Relaxed point defects in Ge5Se4S (C2/m)

Each is one defect in a periodic cell, named by the atoms that it adds and removes. Nearby atoms may have rearranged, and its site needn't be the most stable one. Unless it was free, the lattice is the bulk crystal's, which may come from another functional.

One S vacancy (Ge25S4Se20, charge +2), loosely relaxed in r2SCAN:
49
Lattice="4.7521 0 -8.4136 8.3182 0 8.4031 6.5351 -9.8671 -0.0052" pbc="T T T"
Se 9.552 -7.813 -7.604
Ge 7.599 -1.951 -6.661
Se 5.885 -3.816 -5.881
Se 6.021 -0.005 -5.921
Ge 10.598 -7.611 -4.996
Ge 10.537 -3.862 -4.969
S 9.106 -5.872 -4.276
S 9.077 -2.031 -4.257
Ge 6.995 -0.003 -3.387
Ge 7.112 -3.893 -3.345
Se 12.046 -7.917 -2.59
Se 5.555 -6.008 -2.632
Se 12.046 -3.801 -2.636
Se 5.499 -2.016 -2.623
Ge 16.543 -7.836 -1.734
Ge 9.969 -5.915 -1.652
Ge 10.078 -2.056 -1.696
Ge 10.024 -9.853 -1.571
Ge 3.47 -3.916 -1.543
Se 8.427 -3.974 -0.911
Se 14.986 -9.84 -0.802
Se 8.412 -7.882 -0.819
Se 14.96 -5.9 -0.846
Se 1.864 -1.974 -0.817
Ge 12.994 -7.889 0.002
Ge 6.428 -5.894 -0.017
Ge 12.955 -3.928 0.006
Ge 6.444 -1.975 -0.028
Ge 12.974 -0.026 0.107
Se 4.783 -0.009 0.65
Se 11.337 -5.905 0.774
Se 4.804 -3.927 0.756
Se 11.328 -2.008 0.782
Ge 15.855 -9.826 1.622
Ge 16.027 -6.056 1.673
Ge 9.388 -7.882 1.763
Ge 9.55 -3.933 1.787
Se 14.329 -7.891 2.457
Se 7.733 -6.025 2.546
Se 7.726 -1.945 2.466
Ge 12.273 -5.974 3.392
Ge 12.387 -2.25 3.384
Ge 5.885 -0.193 3.51
S 10.811 -4.021 4.039
S 10.767 -7.776 4.229
Ge 15.419 -7.891 5.026
Ge 9.01 -6.087 5.011
Ge 8.817 -1.926 5.05
Se 13.76 -9.847 5.817

One S vacancy (Ge25S4Se20, charge -2), relaxed in r2SCAN:
49
Lattice="4.7521 0 -8.4136 8.3182 0 8.4031 6.5351 -9.8671 -0.0052" pbc="T T T"
Se 9.523 -7.846 -7.662
Ge 7.508 -1.888 -6.761
Se 5.974 -3.989 -5.864
Se 5.936 -0.083 -5.913
Ge 10.799 -4.137 -5.044
Ge 10.223 -7.953 -4.676
S 8.974 -5.968 -4.211
S 8.855 -1.852 -4.081
Ge 7.262 -0.139 -3.383
Ge 7.5 -7.861 -3.317
Ge 7.076 -3.778 -3.349
Se 11.809 -7.817 -2.564
Se 11.917 -4.016 -2.558
Se 5.442 -2.018 -2.511
Ge 9.769 -9.47 -2.343
Ge 9.95 -1.775 -1.811
Ge 10.229 -5.857 -1.666
Ge 3.604 -4.012 -1.675
Se 8.374 -7.951 -0.906
Se 8.346 -3.887 -0.852
Se 8.306 -0.007 -0.873
Se 14.834 -5.838 -0.831
Ge 6.668 -2.025 -0.123
Ge 6.335 -5.917 0.005
Ge 13.27 -3.949 -0.02
Ge 12.955 -7.872 0.108
Se 11.256 -5.975 0.828
Se 4.773 -4.023 0.799
Se 11.305 -9.852 0.864
Se 11.237 -1.924 0.883
Ge 16.019 -5.879 1.648
Ge 9.397 -4.028 1.649
Ge 9.667 -8.09 1.793
Ge 9.831 -0.396 2.296
Se 14.168 -7.844 2.489
Se 7.686 -5.853 2.533
Se 7.791 -2.042 2.547
Ge 12.523 -6.1 3.329
Ge 12.143 -2.016 3.283
Ge 12.348 -9.737 3.372
S 10.759 -7.999 4.061
S 10.624 -3.901 4.174
Ge 9.403 -1.891 4.632
Ge 8.824 -5.719 5.023
Se 13.623 -5.865 5.844
Se 13.66 -9.781 5.905
Ge 12.086 -7.992 6.747
Se 10.065 -2.001 7.649
Ge 8.33 -0.02 8.399

One S vacancy (Ge25S4Se20, charge +1, atomic moments summing to 0.5 μB), relaxed in r2SCAN:
49
Lattice="4.7521 0 -8.4136 8.3182 0 8.4031 6.5351 -9.8671 -0.0052" pbc="T T T"
Ge 7.696 -5.794 -6.784
Se 5.954 -0.17 -5.884
Ge 10.585 -7.723 -4.979
Ge 10.568 -3.812 -4.993
S 9.044 -6.045 -4.165
S 8.972 -2.161 -4.144
Ge 13.654 -9.728 -3.419
Ge 7.193 -7.87 -3.417
Ge 7.162 -3.803 -3.386
Se 12.045 -3.946 -2.603
Se 11.978 -7.989 -2.537
Se 5.456 -2.1 -2.549
Ge 10.028 -5.814 -1.769
Ge 10.004 -1.91 -1.768
Ge 3.536 -3.876 -1.715
Ge 10.107 -9.724 -1.623
Se 8.394 -7.975 -0.806
Se 14.937 -6.027 -0.81
Se 8.384 -4.069 -0.838
Se 8.383 -0.132 -0.773
Ge 6.484 -1.873 -0.067
Ge 6.475 -9.726 -0.003
Ge 13.011 -7.772 -0.001
Ge 6.463 -5.833 -0.034
Ge 13.052 -3.821 -0.015
Se 4.744 -0.111 0.722
Se 17.835 -7.964 0.8
Se 4.762 -4.085 0.822
Se 11.304 -6.049 0.856
Se 11.358 -2.096 0.854
Ge 2.881 -1.902 1.637
Ge 15.96 -9.765 1.691
Ge 9.484 -7.774 1.719
Ge 9.493 -3.826 1.692
Se 14.257 -8.015 2.517
Se 7.742 -2.105 2.53
Se 7.711 -6.079 2.584
Se 14.185 -3.957 2.571
Ge 12.468 -1.914 3.279
Ge 12.368 -9.665 3.424
Ge 12.327 -5.791 3.379
S 10.764 -8.031 4.212
S 10.749 -4.144 4.194
Ge 8.834 -1.835 4.941
Ge 8.946 -5.761 4.981
Se 13.804 -6.119 5.843
Se 7.17 -0.105 5.843
Ge 11.868 -7.786 6.681
Se 10.164 -2.125 7.584

One S vacancy (Ge25S4Se20, charge -1, atomic moments summing to 0.6 μB), relaxed in r2SCAN:
49
Lattice="4.7521 0 -8.4136 8.3182 0 8.4031 6.5351 -9.8671 -0.0052" pbc="T T T"
Se 9.6 -7.952 -7.6
Se 5.918 -0.148 -5.989
Ge 10.427 -7.815 -5.006
S 8.883 -6.129 -4.205
S 8.91 -2.141 -4.245
Ge 8.951 -9.853 -4.13
Ge 7.142 -3.811 -3.453
Ge 13.699 -9.783 -3.359
Se 11.97 -4.015 -2.567
Se 5.386 -2.123 -2.613
Se 11.951 -8.013 -2.527
Ge 9.961 -1.904 -1.851
Ge 10.056 -9.653 -1.829
Ge 10.049 -5.772 -1.793
Se 8.281 -0.189 -0.969
Se 8.431 -7.982 -0.864
Se 14.881 -6.063 -0.873
Se 8.419 -4.034 -0.867
Ge 12.978 -7.808 -0.062
Ge 12.996 -3.761 -0.071
Ge 6.463 -1.877 -0.108
Ge 6.386 -5.945 0.011
Se 11.304 -6.059 0.771
Se 4.753 -4.119 0.816
Se 11.317 -1.989 0.759
Se 4.77 -0.136 0.798
Ge 9.472 -7.751 1.589
Ge 15.968 -5.815 1.616
Ge 9.37 -3.859 1.637
Ge 2.848 -1.87 1.574
Se 7.815 -5.985 2.449
Se 14.268 -4.071 2.51
Se 7.7 -2.086 2.464
Se 14.198 -7.949 2.563
Ge 12.324 -1.712 3.148
Ge 12.378 -9.653 3.34
Ge 12.491 -5.985 3.315
Ge 5.866 -3.733 3.312
S 10.791 -8.016 4.238
S 10.648 -4.065 4.274
Ge 15.473 -7.836 4.83
Ge 8.901 -1.787 4.867
Ge 8.978 -5.693 4.953
Se 13.646 -6.061 5.836
Se 7.162 -0.109 5.798
Ge 11.846 -7.829 6.629
Ge 11.756 -3.897 6.551
Se 10.089 -2.101 7.503
Ge 14.76 -9.758 8.325

One S vacancy (Ge25S4Se20, charge -3, atomic moments summing to 0.5 μB), relaxed in r2SCAN:
49
Lattice="4.7521 0 -8.4136 8.3182 0 8.4031 6.5351 -9.8671 -0.0052" pbc="T T T"
Ge 7.534 -1.875 -6.76
Se 5.994 -4.009 -5.858
Se 5.988 -0.046 -5.913
Ge 10.062 -8.159 -4.664
S 8.971 -6.062 -4.194
S 8.849 -1.861 -4.075
Ge 7.582 -7.98 -3.383
Ge 13.508 -5.778 -3.374
Ge 7.268 -0.149 -3.377
Ge 7.086 -3.797 -3.339
Se 11.83 -7.817 -2.588
Se 11.927 -4.014 -2.54
Se 5.468 -2.032 -2.506
Ge 9.801 -9.599 -2.118
Ge 9.964 -1.766 -1.793
Ge 10.218 -5.888 -1.722
Ge 3.624 -4.008 -1.694
Se 8.354 -7.936 -0.891
Se 14.839 -5.847 -0.826
Se 8.326 -3.916 -0.825
Se 8.331 -0.029 -0.827
Se 1.758 -1.992 -0.738
Ge 6.676 -2.037 -0.061
Ge 12.933 -7.833 0.043
Ge 6.35 -5.893 -0.018
Ge 13.26 -3.977 -0.003
Se 17.85 -7.879 0.725
Se 11.277 -9.841 0.808
Se 11.279 -5.956 0.804
Se 4.769 -4.023 0.802
Se 11.253 -1.94 0.863
Ge 15.986 -5.861 1.672
Ge 9.391 -3.98 1.706
Ge 9.649 -8.101 1.771
Ge 9.804 -0.278 2.081
Se 14.138 -7.837 2.482
Se 7.68 -5.855 2.517
Se 7.777 -2.053 2.56
Ge 12.522 -6.07 3.319
Ge 12.339 -9.723 3.356
Ge 6.106 -4.083 3.352
Ge 12.041 -1.887 3.356
S 10.759 -8.009 4.054
S 10.629 -3.795 4.175
Ge 9.585 -1.669 4.634
Se 13.615 -5.865 5.835
Se 13.617 -9.824 5.893
Ge 12.075 -7.996 6.744
Ge 8.318 -0.004 8.4

One Se vacancy (Ge25S5Se19, charge +2), relaxed in r2SCAN:
49
Lattice="4.7521 0 -8.4136 8.3182 0 8.4031 6.5351 -9.8671 -0.0052" pbc="T T T"
Ge 7.707 -5.81 -6.784
Ge 7.68 -2.129 -6.807
Se 6.045 -3.914 -5.883
Se 5.849 -0.064 -5.821
Ge 10.751 -7.877 -5.101
Ge 4.085 -1.83 -5.047
S 8.968 -2.184 -4.154
S 8.917 -5.966 -4.087
S 2.509 -0.191 -3.984
Ge 13.666 -9.654 -3.47
Ge 7.279 -3.855 -3.453
Ge 7.18 -7.648 -3.396
Se 11.878 -7.977 -2.541
Se 5.405 -6.022 -2.49
Se 11.89 -4.058 -2.534
Se 5.388 -2.059 -2.507
Ge 10.114 -5.902 -1.929
Ge 3.597 -0.033 -1.854
Ge 3.551 -3.794 -1.768
Ge 10.065 -1.867 -1.811
Se 8.302 -7.924 -0.776
Se 8.358 -0.123 -0.831
Se 14.716 -6.074 -0.718
Se 8.229 -3.919 -0.733
Ge 6.568 -5.917 -0.079
Ge 13.073 -3.952 -0.083
Ge 6.64 -1.994 -0.094
Ge 6.526 -9.676 0.015
Ge 12.98 -7.768 0.046
Se 17.819 -7.984 0.839
Se 11.266 -5.996 0.912
Se 4.707 -4.015 0.872
Se 11.232 -2.012 0.897
Ge 9.557 -0.033 1.493
Ge 9.503 -7.83 1.636
Ge 9.467 -3.767 1.712
Se 7.837 -6.148 2.522
Se 14.196 -7.86 2.623
Se 7.718 -2.047 2.599
Ge 12.417 -6.027 3.292
Ge 12.431 -9.613 3.443
Ge 5.843 -3.769 3.371
S 10.749 -7.934 4.297
S 10.592 -3.948 4.307
Ge 9.075 -2.031 4.934
Ge 8.962 -5.734 4.984
Se 7.017 -0.02 5.763
Ge 11.974 -7.886 6.588
Se 10.088 -2.131 7.615

One Se vacancy (Ge25S5Se19, charge -2), relaxed in r2SCAN:
49
Lattice="4.7521 0 -8.4136 8.3182 0 8.4031 6.5351 -9.8671 -0.0052" pbc="T T T"
Se 12.353 -9.855 -5.87
Ge 10.864 -7.977 -4.991
Ge 10.574 -3.861 -4.913
S 8.885 -5.777 -4.095
S 9 -2.217 -4.078
Ge 13.648 -9.738 -3.424
Ge 13.587 -5.872 -3.377
Ge 7.418 -3.985 -3.411
Ge 7.042 -7.784 -3.256
Se 12.026 -7.949 -2.598
Se 5.36 -1.962 -2.55
Se 11.954 -4.081 -2.531
Ge 10.029 -5.822 -1.755
Ge 9.987 -1.885 -1.8
Ge 16.615 -7.855 -1.614
Ge 3.909 -0.332 -1.365
Se 8.356 -0.11 -0.969
Se 8.25 -7.873 -0.849
Se 14.94 -5.965 -0.831
Se 8.41 -4.036 -0.798
Se 1.888 -2.08 -0.812
Ge 6.256 -1.856 -0.187
Ge 6.653 -6.034 -0.02
Ge 13.055 -3.93 0.108
Ge 12.616 -8.175 0.513
Se 17.82 -8.014 0.744
Se 11.311 -2.081 0.842
Se 11.333 -5.99 0.886
Se 4.685 -3.866 0.891
Ge 3.603 -1.563 1.115
Ge 15.913 -5.729 1.664
Ge 9.468 -0.007 1.728
Ge 9.677 -7.842 1.847
Ge 9.47 -3.829 1.774
Se 14.272 -7.972 2.512
Se 7.758 -6.051 2.54
Se 14.269 -4.016 2.528
Se 7.773 -2.065 2.537
Ge 12.162 -9.504 2.874
Ge 12.288 -1.755 3.302
Ge 12.39 -5.699 3.426
S 10.611 -0.151 3.996
S 10.727 -7.981 4.06
S 10.762 -4.04 4.215
Ge 8.904 -1.818 4.913
Se 7.239 -0.057 5.809
Se 13.708 -6.023 5.911
Ge 11.73 -4.018 6.662
Ge 14.773 -9.75 8.304

One Se vacancy (Ge25S5Se19, charge +1, atomic moments summing to 0.5 μB), loosely relaxed in r2SCAN:
49
Lattice="4.7521 0 -8.4136 8.3182 0 8.4031 6.5351 -9.8671 -0.0052" pbc="T T T"
Ge 7.707 -5.79 -6.786
Ge 7.554 -1.905 -6.72
Se 6.095 -3.938 -5.922
Se 5.904 -0.132 -5.844
Ge 10.63 -7.729 -5.024
Ge 10.602 -3.817 -4.996
Ge 4.041 -1.83 -5.004
S 9.035 -6.06 -4.13
S 9.025 -2.18 -4.12
S 2.477 -0.165 -4.05
Ge 13.608 -9.709 -3.441
Ge 7.135 -7.739 -3.387
Ge 7.213 -3.781 -3.417
Se 11.927 -7.983 -2.562
Se 5.418 -6.037 -2.512
Se 11.942 -4.078 -2.538
Se 5.49 -2.086 -2.52
Ge 10.012 -9.788 -1.813
Ge 10.051 -5.848 -1.818
Ge 10.085 -1.891 -1.776
Ge 3.536 -3.851 -1.704
Se 8.371 -8.02 -0.87
Se 14.856 -6.105 -0.777
Se 8.384 -0.156 -0.847
Se 8.293 -3.959 -0.748
Ge 6.631 -1.947 -0.09
Ge 6.458 -5.837 -0.016
Ge 13 -3.837 -0.005
Ge 12.972 -7.83 0.084
Se 17.854 -8.005 0.808
Se 4.802 -4.073 0.834
Se 11.341 -6.023 0.874
Se 11.337 -2.09 0.882
Ge 15.948 -9.774 1.593
Ge 9.567 -7.882 1.676
Ge 9.47 -3.811 1.71
Se 14.301 -7.974 2.525
Se 7.845 -6.127 2.513
Se 7.782 -2.084 2.574
Ge 12.295 -9.58 3.16
Ge 12.251 -5.806 3.426
S 10.801 -7.944 4.187
S 10.724 -4.137 4.258
Ge 8.913 -5.797 4.989
Ge 8.881 -1.834 5.016
Se 7.152 -0.094 5.765
Ge 11.877 -7.78 6.657
Se 10.156 -2.118 7.602
Ge 14.763 -9.74 8.309

One Se vacancy (Ge25S5Se19, charge -1, atomic moments summing to 0.6 μB), loosely relaxed in r2SCAN:
49
Lattice="4.7521 0 -8.4136 8.3182 0 8.4031 6.5351 -9.8671 -0.0052" pbc="T T T"
Ge 7.659 -5.451 -6.569
Se 5.74 -0.113 -5.929
Ge 10.891 -8.041 -5.016
S 8.617 -5.85 -4.213
S 9.118 -2.274 -4.127
Ge 7.167 -0.013 -3.445
Ge 7.035 -7.609 -3.342
Ge 7.43 -3.943 -3.349
Se 11.978 -8.178 -2.619
Se 11.919 -4.197 -2.633
Se 5.105 -2.004 -2.524
Ge 10.158 -1.927 -1.797
Ge 10.189 -5.957 -1.646
Ge 3.698 -0.139 -1.576
Ge 16.629 -7.809 -1.545
Ge 3.453 -3.681 -1.472
Se 8.354 -0.196 -1.021
Se 8.059 -7.89 -0.857
Se 8.445 -4.21 -0.853
Se 14.779 -6.109 -0.801
Ge 19.432 -9.698 -0.015
Ge 6.688 -5.965 0.048
Ge 6.701 -1.924 -0.029
Ge 13.135 -7.875 0.092
Ge 13.033 -3.844 0.123
Se 11.296 -6.151 0.734
Se 17.679 -7.977 0.809
Se 11.247 -2.135 0.849
Ge 4.639 -0.548 0.811
Se 4.351 -3.352 0.989
Ge 15.988 -9.807 1.837
Ge 9.617 -8.086 1.796
Ge 9.592 -3.932 1.79
Se 7.735 -2.182 2.402
Se 14.165 -8.058 2.483
Se 7.857 -6.25 2.493
Se 14.06 -4.017 2.604
Ge 5.764 -0.006 3.245
Ge 5.903 -3.868 3.372
Ge 12.227 -1.788 3.417
Ge 12.373 -5.766 3.49
S 10.636 -8.249 4.002
S 10.524 -0.131 4.098
S 10.638 -4.152 4.17
Ge 8.993 -5.851 5.042
Ge 8.896 -1.826 5.106
Se 7.088 -0.112 5.816
Se 13.552 -5.969 5.895
Se 9.948 -1.991 7.495

One Se vacancy (Ge25S5Se19, charge -3, atomic moments summing to 0.6 μB), loosely relaxed in r2SCAN:
49
Lattice="4.7521 0 -8.4136 8.3182 0 8.4031 6.5351 -9.8671 -0.0052" pbc="T T T"
Se 5.877 -0.067 -5.859
Ge 10.77 -8.012 -5.032
Ge 10.612 -3.909 -4.996
Ge 4.011 -1.789 -5.003
S 8.866 -6.003 -4.111
S 9.001 -2.109 -4.098
Ge 13.591 -9.822 -3.42
Ge 7.177 -7.692 -3.361
Ge 7.143 -3.853 -3.354
Se 11.909 -8.043 -2.556
Se 11.93 -4.088 -2.569
Se 5.427 -6.003 -2.538
Se 5.368 -2.123 -2.506
Ge 9.94 -5.88 -1.784
Ge 9.994 -1.884 -1.835
Ge 16.526 -7.9 -1.664
Ge 10.069 -9.815 -1.492
Se 8.366 -0.101 -0.91
Se 8.333 -8.031 -0.804
Se 14.91 -6.067 -0.825
Se 8.329 -4.082 -0.838
Ge 19.495 -9.817 -0.062
Ge 6.432 -5.782 0.039
Ge 13.017 -3.868 0.06
Ge 6.318 -1.879 0.07
Ge 12.855 -7.928 0.162
Se 17.82 -8.056 0.778
Se 11.297 -6.067 0.846
Se 4.746 -3.992 0.816
Ge 4.787 -0.009 0.812
Se 11.311 -2.141 0.875
Ge 16.013 -9.826 1.746
Ge 9.621 -8.063 1.693
Ge 15.878 -5.852 1.715
Ge 9.419 -3.907 1.744
Se 14.293 -8.02 2.522
Se 14.223 -4.095 2.517
Se 7.712 -2.155 2.512
Se 7.659 -6.036 2.568
Ge 12.188 -9.816 3.295
Ge 12.372 -5.763 3.393
S 10.677 -0.158 4.104
S 10.669 -8.162 4.156
S 10.713 -4.136 4.18
Ge 8.841 -5.839 4.976
Ge 8.929 -1.878 5.109
Se 7.19 -0.132 5.864
Ge 11.781 -3.912 6.719
Se 10.126 -2.139 7.55

One Ge vacancy (Ge24S5Se20, charge -2), loosely relaxed in r2SCAN:
49
Lattice="4.7521 0 -8.4136 8.3182 0 8.4031 6.5351 -9.8671 -0.0052" pbc="T T T"
Ge 7.721 -5.764 -6.711
Se 6.004 -0.081 -5.877
Ge 10.556 -3.886 -5.076
Ge 10.597 -7.732 -5.004
S 8.979 -6.049 -4.171
S 8.919 -2.104 -4.169
Ge 13.663 -9.739 -3.432
Ge 7.065 -7.769 -3.379
Ge 7.134 -3.719 -3.399
Ge 13.569 -5.894 -3.325
Se 12.009 -7.927 -2.542
Se 11.948 -4.087 -2.502
Se 5.411 -1.971 -2.53
Ge 10.021 -1.837 -1.759
Ge 10.045 -5.85 -1.719
Se 8.371 -0.12 -0.854
Se 8.343 -7.965 -0.788
Se 14.911 -5.972 -0.816
Se 8.377 -4.069 -0.811
Se 1.836 -2.057 -0.825
Ge 12.999 -7.766 -0.074
Ge 13.148 -3.885 -0.075
Ge 6.513 -9.687 -0.043
Ge 6.588 -5.959 -0.028
Ge 6.435 -1.839 -0.019
Se 11.336 -6.055 0.83
Se 17.834 -7.998 0.854
Se 4.784 -4.013 0.887
Se 11.267 -2.053 0.856
Se 4.795 -0.079 0.859
Ge 9.372 -7.861 1.613
Ge 9.454 -3.824 1.651
Ge 2.976 -1.841 1.658
Ge 9.631 -0.053 1.747
Se 14.306 -4.058 2.55
Se 7.75 -2.12 2.539
Se 14.223 -7.923 2.583
Se 7.681 -6.037 2.562
Ge 12.534 -5.938 3.307
Ge 12.363 -9.686 3.359
Ge 12.287 -1.871 3.427
S 10.667 -0.222 4.099
S 10.807 -8.036 4.232
S 10.771 -3.858 4.301
Ge 9.054 -1.974 4.943
Se 13.731 -6.048 5.883
Se 7.177 -0.068 5.918
Ge 11.887 -7.885 6.616
Ge 11.775 -3.794 6.6

One interstitial S atom (Ge25S6Se20, charge -2), loosely relaxed in r2SCAN:
51
Lattice="4.7521 0 -8.4136 8.3182 0 8.4031 6.5351 -9.8671 -0.0052" pbc="T T T"
Ge 4.861 -0.078 -8.337
Se 9.593 -7.863 -7.612
Ge 8.039 -5.917 -6.358
Ge 7.926 -2.195 -6.374
Se 6.024 -0.101 -5.957
Ge 10.714 -8.147 -4.985
S 8.584 -4.024 -4.867
S 9.026 -6.647 -4.192
S 8.923 -1.312 -4.101
Ge 13.855 -9.638 -3.369
Ge 6.845 -3.838 -3.221
Se 11.682 -3.826 -2.694
Se 5.225 -1.787 -2.574
Se 11.857 -7.734 -2.52
Ge 10.124 -5.99 -1.752
Ge 10.06 -1.986 -1.796
Ge 3.565 -0.084 -1.573
Se 8.19 -3.841 -0.986
Se 14.77 -5.783 -0.881
Se 14.761 -9.723 -0.844
Se 8.272 -7.904 -0.839
Ge 13.081 -4.039 -0.085
Ge 6.516 -1.986 -0.098
Ge 13.097 -7.956 0.005
Ge 6.607 -6.049 -0.012
Se 4.807 -3.933 0.541
Se 11.276 -9.802 0.777
Se 11.153 -5.834 0.776
Se 11.127 -1.883 0.803
Ge 9.482 -8.008 1.702
Ge 9.541 -4.056 1.694
Ge 9.569 -0.062 1.732
Se 7.685 -6.054 2.433
Se 13.962 -3.88 2.359
Se 14.229 -7.69 2.5
Se 7.598 -1.71 2.474
Ge 6.234 -3.954 3.19
Ge 12.524 -5.98 3.34
Ge 12.365 -2.112 3.265
Ge 12.539 -9.741 3.439
S 10.56 -3.802 4.038
S 10.55 -0.118 4.134
S 10.553 -7.685 4.235
Ge 15.64 -8.182 4.973
Ge 9.071 -2.066 4.975
Ge 9.01 -5.997 5.07
Se 13.627 -5.923 5.774
Se 13.575 -9.843 5.924
Ge 11.927 -3.988 6.674
Ge 12.007 -7.97 6.78
Se 10.081 -1.959 7.481

One interstitial S atom (Ge25S6Se20, charge -1, atomic moments summing to 0.7 μB), relaxed in r2SCAN:
51
Lattice="4.7521 0 -8.4136 8.3182 0 8.4031 6.5351 -9.8671 -0.0052" pbc="T T T"
Ge 4.857 -0.07 -8.335
Se 9.562 -7.891 -7.601
Ge 7.875 -2.175 -6.39
Ge 8 -5.9 -6.315
Se 6.032 -0.119 -5.973
Ge 10.723 -8.133 -4.984
S 8.469 -3.975 -4.777
S 9.08 -6.617 -4.201
S 8.987 -1.276 -4.125
Ge 13.867 -9.656 -3.375
Ge 7.354 -8.172 -3.441
Ge 6.785 -3.9 -3.122
Se 11.686 -3.844 -2.7
Se 5.278 -1.818 -2.625
Se 11.859 -7.751 -2.511
Ge 10.074 -1.96 -1.835
Ge 10.125 -6.017 -1.731
Ge 16.747 -7.991 -1.609
Ge 3.582 -0.08 -1.594
Se 8.179 -3.842 -0.974
Se 14.79 -5.797 -0.908
Se 14.765 -9.736 -0.848
Se 8.281 -7.924 -0.848
Ge 13.086 -4.055 -0.112
Ge 6.518 -2.011 -0.071
Ge 13.117 -7.942 -0.004
Ge 6.556 -6.009 -0.004
Se 4.782 -3.937 0.563
Se 11.252 -9.77 0.776
Se 11.142 -5.828 0.79
Se 11.133 -1.896 0.789
Ge 9.512 -7.999 1.702
Ge 9.552 -4.026 1.734
Ge 9.587 -0.089 1.721
Se 13.967 -3.886 2.283
Se 7.629 -5.98 2.447
Se 14.252 -7.674 2.504
Se 7.566 -1.783 2.466
Ge 6.186 -3.946 3.249
Ge 12.405 -2.1 3.242
Ge 12.528 -5.976 3.326
Ge 12.548 -9.728 3.445
S 10.566 -3.817 4.039
S 10.578 -0.117 4.104
S 10.585 -7.684 4.195
Ge 9.081 -2.067 4.974
Ge 9.035 -5.991 5.052
Se 13.599 -5.948 5.791
Se 13.594 -9.835 5.908
Ge 11.905 -3.991 6.692
Se 10.101 -1.951 7.467

One interstitial Se atom (Ge25S5Se21, charge -2), loosely relaxed in r2SCAN:
51
Lattice="4.7521 0 -8.4136 8.3182 0 8.4031 6.5351 -9.8671 -0.0052" pbc="T T T"
Ge 4.89 -0.123 -8.316
Se 9.551 -7.745 -7.515
Ge 7.884 -2.277 -6.479
Se 6.092 -0.128 -5.906
Se 8.531 -4.334 -4.97
Ge 10.707 -8.149 -4.925
S 9.03 -1.424 -4.148
S 9.171 -6.728 -3.888
Ge 13.92 -9.717 -3.409
Ge 7.292 -8.106 -3.372
Ge 13.738 -6.053 -3.38
Ge 6.843 -3.813 -3.253
Se 11.67 -3.885 -2.718
Se 5.356 -5.839 -2.593
Se 5.207 -1.73 -2.55
Se 11.984 -7.771 -2.429
Ge 10.066 -2.024 -1.858
Ge 3.647 -3.941 -1.796
Ge 16.708 -7.987 -1.68
Ge 10.128 -6.085 -1.749
Ge 3.528 -0.091 -1.567
Se 8.214 -3.843 -1.014
Se 14.733 -5.686 -0.947
Se 14.822 -9.711 -0.828
Se 8.261 -7.896 -0.682
Ge 6.536 -2.002 -0.188
Ge 12.962 -4.04 -0.09
Ge 13.092 -7.986 -0.002
Ge 6.585 -6.018 0.026
Se 4.816 -3.849 0.47
Se 11.275 -9.795 0.83
Se 11.113 -1.851 0.819
Se 11.195 -5.851 0.902
Ge 16.118 -5.923 1.449
Ge 9.477 -8.089 1.697
Ge 9.545 -4.063 1.693
Ge 9.552 -0.004 1.752
Se 13.891 -3.839 2.368
Se 14.355 -7.616 2.547
Se 7.63 -5.991 2.503
Se 7.652 -1.632 2.467
Ge 6.265 -3.916 3.164
Ge 12.271 -2.078 3.235
Ge 12.554 -5.945 3.328
Ge 12.567 -9.744 3.44
S 10.553 -3.76 4.029
S 10.489 -0.099 4.186
S 10.618 -7.72 4.341
Ge 9.031 -2.032 4.93
Se 13.582 -9.833 5.982
Se 10.059 -1.918 7.522

One interstitial Se atom (Ge25S5Se21, charge -1, atomic moments summing to 0.7 μB), loosely relaxed in r2SCAN:
51
Lattice="4.7521 0 -8.4136 8.3182 0 8.4031 6.5351 -9.8671 -0.0052" pbc="T T T"
Ge 4.858 -0.108 -8.351
Se 9.512 -7.759 -7.511
Ge 7.811 -2.231 -6.541
Se 6.095 -0.121 -5.932
Ge 10.723 -8.152 -4.991
Se 8.42 -4.34 -4.871
S 9.067 -1.454 -4.179
S 9.249 -6.701 -3.943
Ge 13.918 -9.768 -3.439
Ge 7.339 -8.071 -3.398
Ge 13.759 -6.078 -3.375
Ge 6.819 -3.813 -3.136
Se 11.678 -3.862 -2.726
Se 5.327 -5.83 -2.558
Se 5.207 -1.728 -2.555
Se 11.978 -7.8 -2.424
Ge 10.097 -1.995 -1.861
Ge 10.146 -6.086 -1.759
Ge 3.626 -3.966 -1.76
Ge 16.692 -8 -1.687
Ge 3.528 -0.083 -1.606
Se 8.222 -3.832 -0.956
Se 14.763 -5.717 -0.915
Se 14.833 -9.719 -0.846
Se 8.265 -7.847 -0.705
Ge 12.973 -4.045 -0.097
Ge 6.534 -2.014 -0.139
Ge 13.106 -8.002 -0.024
Ge 6.578 -5.99 0.023
Se 4.796 -3.833 0.523
Se 11.249 -9.787 0.813
Se 11.141 -1.847 0.811
Se 11.196 -5.848 0.899
Ge 16.08 -5.95 1.494
Ge 9.498 -8.059 1.675
Ge 9.555 -4.066 1.712
Ge 9.557 -0.05 1.725
Se 13.9 -3.844 2.318
Se 7.643 -5.93 2.515
Se 7.638 -1.716 2.472
Se 14.356 -7.616 2.566
Ge 6.204 -3.92 3.206
Ge 12.302 -2.07 3.248
Ge 12.544 -5.945 3.332
Ge 12.556 -9.792 3.413
S 10.567 -3.758 4.046
S 10.527 -0.068 4.162
S 10.636 -7.729 4.335
Ge 9.039 -2.044 4.931
Se 13.599 -9.799 5.954
Se 10.048 -1.894 7.541
